Relaxed structures: Ni(111) on TaN-ended TaN(10−11) (tungsten carbide structure)

The metal film is strained to fit the substrate, and the learned potential PET-MAD placed it. DFT then relaxed the substrate's upper half and the film's two nearest planes, with the rest of the film rigid.

The strained film alone (60 Ni atoms), relaxed in r2SCAN+rVV10:
60
Lattice="7.172 2.7372 0 -0.0704 10.949 0 0 0 26.7885" pbc="T T F"
Ni 0.228 1.683 15.656
Ni 2.619 2.595 15.656
Ni 5.01 3.508 15.656
Ni 0.692 4.055 15.656
Ni 3.083 4.967 15.656
Ni 5.474 5.88 15.656
Ni 1.156 6.427 15.656
Ni 3.547 7.34 15.656
Ni 5.938 8.252 15.656
Ni 1.621 8.8 15.656
Ni 4.011 9.712 15.656
Ni 6.402 10.624 15.656
Ni 2.085 11.172 15.656
Ni 4.475 12.084 15.656
Ni 6.866 12.997 15.656
Ni 0.729 0.364 17.632
Ni 3.12 1.276 17.632
Ni 5.51 2.189 17.632
Ni 1.193 2.736 17.632
Ni 3.584 3.649 17.632
Ni 5.974 4.561 17.632
Ni 1.657 5.109 17.632
Ni 4.048 6.021 17.632
Ni 6.438 6.933 17.632
Ni 2.121 7.481 17.632
Ni 4.512 8.393 17.632
Ni 0.195 8.941 17.632
Ni 6.902 9.306 17.632
Ni 2.585 9.853 17.632
Ni 4.976 10.765 17.632
Ni 1.695 1.413 19.613
Ni 4.085 2.325 19.613
Ni 6.476 3.238 19.613
Ni 2.159 3.785 19.613
Ni 4.549 4.697 19.613
Ni 0.232 5.245 19.613
Ni 6.94 5.61 19.613
Ni 2.623 6.157 19.613
Ni 5.013 7.07 19.613
Ni 0.696 7.617 19.613
Ni 3.087 8.53 19.613
Ni 5.477 9.442 19.613
Ni 1.16 9.989 19.613
Ni 3.551 10.902 19.613
Ni 5.941 11.814 19.613
Ni 0.256 1.595 21.614
Ni 2.646 2.508 21.614
Ni 5.037 3.42 21.614
Ni 0.72 3.967 21.614
Ni 3.11 4.88 21.614
Ni 5.501 5.792 21.614
Ni 1.184 6.34 21.614
Ni 3.574 7.252 21.614
Ni 5.965 8.165 21.614
Ni 1.648 8.712 21.614
Ni 4.038 9.624 21.614
Ni 6.429 10.537 21.614
Ni 2.112 11.084 21.614
Ni 4.502 11.997 21.614
Ni 6.893 12.909 21.614

The substrate's slab alone (35 N and 35 Ta atoms), relaxed in r2SCAN+rVV10:
70
Lattice="7.172 2.7372 0 -0.0704 10.949 0 0 0 26.7885" pbc="T T F"
Ta 2.231 0.85 5.5
Ta 1.186 3.588 5.5
Ta 5.294 3.588 5.5
Ta 0.141 6.325 5.5
Ta 4.25 6.325 5.5
Ta 3.205 9.062 5.5
Ta 6.268 11.799 5.5
N 0.232 0.087 5.837
N 3.295 2.825 5.837
N 2.251 5.562 5.837
N 6.359 5.562 5.837
N 1.206 8.299 5.837
N 5.314 8.299 5.837
N 4.269 11.036 5.837
Ta 0.146 1.623 7.373
Ta 4.254 1.623 7.373
Ta 3.21 4.36 7.373
Ta 2.165 7.097 7.373
Ta 6.273 7.097 7.373
Ta 1.12 9.835 7.373
Ta 5.229 9.835 7.373
N 2.211 0.843 7.664
N 1.166 3.58 7.664
N 5.274 3.58 7.664
N 0.121 6.318 7.664
N 4.23 6.318 7.664
N 3.185 9.055 7.664
N 6.248 11.792 7.664
Ta 2.16 2.392 9.279
Ta 6.268 2.392 9.279
Ta 1.115 5.13 9.279
Ta 5.223 5.13 9.279
Ta 0.07 7.867 9.279
Ta 4.179 7.867 9.279
Ta 3.134 10.604 9.279
N 0.101 1.606 9.588
N 4.209 1.607 9.588
N 3.165 4.344 9.588
N 2.12 7.081 9.587
N 6.229 7.081 9.588
N 1.076 9.818 9.588
N 5.184 9.818 9.588
Ta 0.06 3.16 11.192
Ta 4.169 3.159 11.193
Ta 3.124 5.896 11.194
Ta 2.08 8.633 11.193
Ta 6.188 8.634 11.192
Ta 1.035 11.37 11.193
Ta 5.143 11.371 11.193
N 2.12 2.377 11.501
N 6.229 2.377 11.5
N 1.076 5.114 11.5
N 5.184 5.114 11.5
N 0.03 7.853 11.498
N 4.14 7.851 11.498
N 3.095 10.588 11.499
Ta 2.145 3.956 13.072
Ta 6.262 3.957 13.069
Ta 1.098 6.693 13.07
Ta 5.208 6.695 13.072
Ta 0.054 9.425 13.073
Ta 4.162 9.427 13.072
Ta 3.123 12.165 13.07
N 0.959 0.368 13.32
N 4.021 3.099 13.319
N 2.977 5.847 13.321
N 7.093 5.843 13.319
N 1.935 8.581 13.32
N 6.045 8.577 13.319
N 5.003 11.312 13.32
